Relaxed structures: monolayer GeSe on CoSi2(110)

The learned potential PET-MAD placed the sheet on the contact. DFT then relaxed the sheet and the contact's outer planes.

The sheet on a slab of the contact (Co40Ge18Se18Si80), relaxed in r2SCAN+rVV10:
156
Lattice="-7.5366 4.6279 0 -11.3049 -13.8836 0 0 0 27.3816" pbc="T T F"
Co -10.834 -11.57 7
Co -12.247 -8.099 7
Co -7.537 -5.785 7
Co -13.66 -4.628 7
Co -2.826 -3.471 7
Co -8.95 -2.314 7
Co -4.239 0 7
Co -5.652 3.471 7
Si -12.718 -10.413 7.07
Si -10.363 -9.256 7.07
Si -16.486 -8.099 7.07
Si -8.008 -8.099 7.07
Si -14.131 -6.942 7.07
Si -5.652 -6.942 7.07
Si -11.776 -5.785 7.07
Si -9.421 -4.628 7.07
Si -7.066 -3.471 7.07
Si -4.71 -2.314 7.07
Si -10.834 -1.157 7.07
Si -2.355 -1.157 7.07
Si -8.479 0 7.07
Si 0 0 7.07
Si -6.123 1.157 7.07
Si -3.768 2.314 7.07
Si -12.011 -12.148 8.878
Co -13.896 -10.991 8.931
Si -9.656 -10.991 8.878
Si -15.78 -9.834 8.878
Si -13.425 -8.677 8.878
Co -9.185 -8.677 8.931
Co -15.309 -7.52 8.931
Si -11.069 -7.52 8.878
Si -8.714 -6.363 8.878
Si -14.838 -5.206 8.878
Co -10.598 -5.206 8.931
Si -6.359 -5.206 8.878
Si -12.482 -4.049 8.878
Si -4.004 -4.049 8.878
Si -10.127 -2.892 8.878
Co -5.888 -2.892 8.931
Co -12.011 -1.735 8.931
Si -7.772 -1.735 8.878
Si -5.417 -0.579 8.878
Co -1.178 -0.579 8.931
Co -7.301 0.578 8.931
Si -3.062 0.578 8.878
Si -9.185 1.735 8.878
Si -6.83 2.892 8.878
Co -10.834 -11.57 10.778
Si -12.718 -10.413 10.792
Si -10.363 -9.256 10.792
Si -16.486 -8.099 10.792
Co -12.247 -8.099 10.778
Si -8.008 -8.099 10.792
Si -14.131 -6.942 10.792
Si -5.652 -6.942 10.792
Si -11.776 -5.785 10.792
Co -7.537 -5.785 10.778
Co -13.66 -4.628 10.778
Si -9.421 -4.628 10.792
Si -7.066 -3.471 10.792
Co -2.826 -3.471 10.778
Co -8.95 -2.314 10.778
Si -4.71 -2.314 10.792
Si -10.834 -1.157 10.792
Si -2.355 -1.157 10.792
Si -8.479 0 10.792
Co -4.239 0 10.778
Si 0 0 10.792
Si -6.123 1.157 10.792
Si -3.768 2.314 10.792
Co -5.652 3.471 10.778
Si -12.011 -12.148 12.666
Co -13.896 -10.991 12.682
Si -9.656 -10.991 12.666
Si -15.78 -9.834 12.666
Si -13.425 -8.677 12.666
Co -9.185 -8.677 12.682
Co -15.309 -7.52 12.682
Si -11.069 -7.52 12.666
Si -8.714 -6.363 12.666
Si -14.838 -5.206 12.666
Co -10.598 -5.206 12.682
Si -6.359 -5.206 12.666
Si -12.482 -4.049 12.666
Si -4.004 -4.049 12.666
Si -10.127 -2.892 12.666
Co -5.888 -2.892 12.682
Co -12.011 -1.735 12.682
Si -7.772 -1.735 12.666
Si -5.417 -0.579 12.666
Co -1.178 -0.579 12.682
Co -7.301 0.578 12.682
Si -3.062 0.578 12.666
Si -9.185 1.735 12.666
Si -6.83 2.892 12.666
Si -7.942 -8.048 14.419
Si -14.092 -6.87 14.389
Si -11.735 -5.786 14.446
Si -11.331 -13.854 14.467
Si -12.79 -10.289 14.53
Si -10.385 -9.344 14.498
Si -16.535 -8.13 14.46
Si -9.44 -4.519 14.484
Si -7.006 -3.58 14.491
Si -13.158 -2.424 14.521
Si -4.715 -2.347 14.523
Si -10.79 -1.072 14.474
Si -8.456 0.003 14.511
Co -4.289 0.013 14.55
Co -10.313 1.19 14.533
Si -6.134 1.295 14.47
Si -3.739 2.215 14.481
Co -10.914 -11.619 14.595
Co -12.242 -8.052 14.634
Co -7.529 -5.817 14.594
Co -13.659 -4.651 14.616
Co -8.86 -2.31 14.588
Si -2.366 -1.186 14.579
Co -16.931 -10.347 14.758
Ge -5.478 -0.795 16.343
Ge -14.65 -10.033 16.368
Se -7.953 -1.244 16.512
Se -11.99 -1.635 16.607
Ge -6.448 -4.641 16.738
Se -11.871 -7.124 16.839
Se -8.361 -6.34 16.806
Ge -13.673 -5.265 16.81
Ge -10.487 -4.778 16.825
Ge -10.099 0.896 16.775
Ge -9.833 -10.004 16.864
Se -11.695 -11.541 16.95
Ge -6.072 3.268 17.035
Se -15.483 -7.012 17.11
Ge -2.167 -0.468 17.539
Se -4.175 1.777 17.745
Se -8.092 2.127 17.921
Se -4.075 -2.098 18.073
Se -13.505 -4.246 18.965
Ge -7.008 -2.949 19.094
Se -17.193 -9.337 19.299
Se -9.705 -9.036 19.289
Ge -7.859 -7.32 19.259
Ge -11.706 -7.502 19.438
Ge -11.363 -12.091 19.525
Se -13.44 -9.217 19.479
Se -9.309 -3.826 19.503
Ge -10.88 -2.032 19.529
Ge -15.324 -7.641 19.661
Se -1.963 0.266 20.019
Se -5.834 0.023 20.314
Ge -4.025 1.816 20.27
Se -9.596 -0.094 20.502
Ge -7.657 1.579 20.54
Se -5.769 -4.418 20.559
Ge -3.833 -2.938 20.687
